Relaxed crystal structures

RbH2SBr (Pmma), relaxed in r2SCAN+rVV10:
{"group": "Pmma", "cell": {"a": 9.423, "b": 4.912, "c": 5.765}, "sites": [["Rb", "2a", 0, 0, 0], ["H", "4k", 0.25, 0.2008, 0.3922], ["S", "2e", 0.25, 0, 0.5543], ["Br", "2f", 0.25, 0.5, 0.0406]]}

CaHBr (P4/nmm), relaxed in r2SCAN+rVV10:
{"group": "P4/nmm", "origin": 1, "cell": {"a": 3.834, "c": 7.87}, "sites": [["Ca", "2c", 0, 0.5, 0.1637], ["H", "2a", 0, 0, 0], ["Br", "2c", 0, 0.5, 0.67]]}

Ca2H3Br (P-3m1), relaxed in r2SCAN+rVV10:
{"group": "P-3m1", "cell": {"a": 3.876, "c": 6.808}, "sites": [["Ca", "2d", "1/3", "2/3", 0.1858], ["H", "2d", "1/3", "2/3", 0.8501], ["H", "1a", 0, 0, 0], ["Br", "1b", 0, 0, 0.5]]}

Sr2H3Br (P-3m1), relaxed in r2SCAN+rVV10:
{"group": "P-3m1", "cell": {"a": 4.143, "c": 7.16}, "sites": [["Sr", "2d", "1/3", "2/3", 0.1923], ["H", "2d", "1/3", "2/3", 0.8468], ["H", "1a", 0, 0, 0], ["Br", "1b", 0, 0, 0.5]]}

LaH2Br (R-3m), relaxed in r2SCAN+rVV10:
{"group": "R-3m", "cell": {"a": 4.034, "c": 31.635}, "sites": [["La", "6c", 0, 0, 0.3882], ["H", "6c", 0, 0, 0.3118], ["H", "6c", 0, 0, 0.0474], ["Br", "6c", 0, 0, 0.2157]]}

ScHBr2 (P63/mmc), relaxed in r2SCAN+rVV10:
{"group": "P6_3/mmc", "cell": {"a": 3.585, "c": 13.843}, "sites": [["Sc", "2c", "1/3", "2/3", 0.25], ["H", "2b", 0, 0, 0.25], ["Br", "4f", "1/3", "2/3", 0.6173]]}

ScHBrCl (P63mc), relaxed in r2SCAN+rVV10:
{"group": "P6_3mc", "cell": {"a": 3.527, "c": 13.376}, "sites": [["Sc", "2b", "1/3", "2/3", 0.25], ["H", "2a", 0, 0, 0.2479], ["Br", "2b", "1/3", "2/3", 0.6111], ["Cl", "2b", "1/3", "2/3", 0.875]]}

YHBr2 (P63/mmc), relaxed in r2SCAN+rVV10:
{"group": "P6_3/mmc", "cell": {"a": 3.815, "c": 14.043}, "sites": [["Y", "2c", "1/3", "2/3", 0.25], ["H", "2b", 0, 0, 0.25], ["Br", "4f", "1/3", "2/3", 0.6139]]}

YScH2Br4 (Pm), relaxed in r2SCAN+rVV10:
{"group": "Pm", "cell": {"a": 6.412, "b": 3.703, "c": 7.29, "beta": 107.08}, "sites": [["Sc", "1a", 0, 0, 0], ["Y", "1b", 0.4977, 0.5, -0.0002], ["H", "1a", 0.3169, 0, -0.0001], ["H", "1b", 0.8454, 0.5, -0.0002], ["Br", "1b", 0.2473, 0.5, 0.2683], ["Br", "1b", 0.068, 0.5, 0.7319], ["Br", "1a", 0.7647, 0, 0.27], ["Br", "1a", 0.5838, 0, 0.729]]}

Cs2HBr (R-3m), relaxed in r2SCAN:
{"group": "R-3m", "cell": {"a": 4.847, "c": 24.022}, "sites": [["Cs", "6c", 0, 0, 0.261], ["H", "3a", 0, 0, 0], ["Br", "3b", 0, 0, 0.5]]}

Cs2HBr (R-3m), relaxed in r2SCAN+rVV10:
{"group": "R-3m", "cell": {"a": 4.771, "c": 23.681}, "sites": [["Cs", "6c", 0, 0, 0.2621], ["H", "3a", 0, 0, 0], ["Br", "3b", 0, 0, 0.5]]}

Cs2HBr (P4/mmm), relaxed in r2SCAN+rVV10:
{"group": "P4/mmm", "cell": {"a": 4.038, "c": 8.204}, "sites": [["Cs", "2h", 0.5, 0.5, 0.2286], ["H", "1a", 0, 0, 0], ["Br", "1b", 0, 0, 0.5]]}

Cs2HBr (Pmma), relaxed in r2SCAN+rVV10:
{"group": "Pmma", "cell": {"a": 5.93, "b": 4.06, "c": 11.236}, "sites": [["Cs", "2f", 0.25, 0.5, 0.8925], ["Cs", "2f", 0.25, 0.5, 0.3538], ["H", "2e", 0.25, 0, 0.1145], ["Br", "2e", 0.25, 0, 0.6285]]}
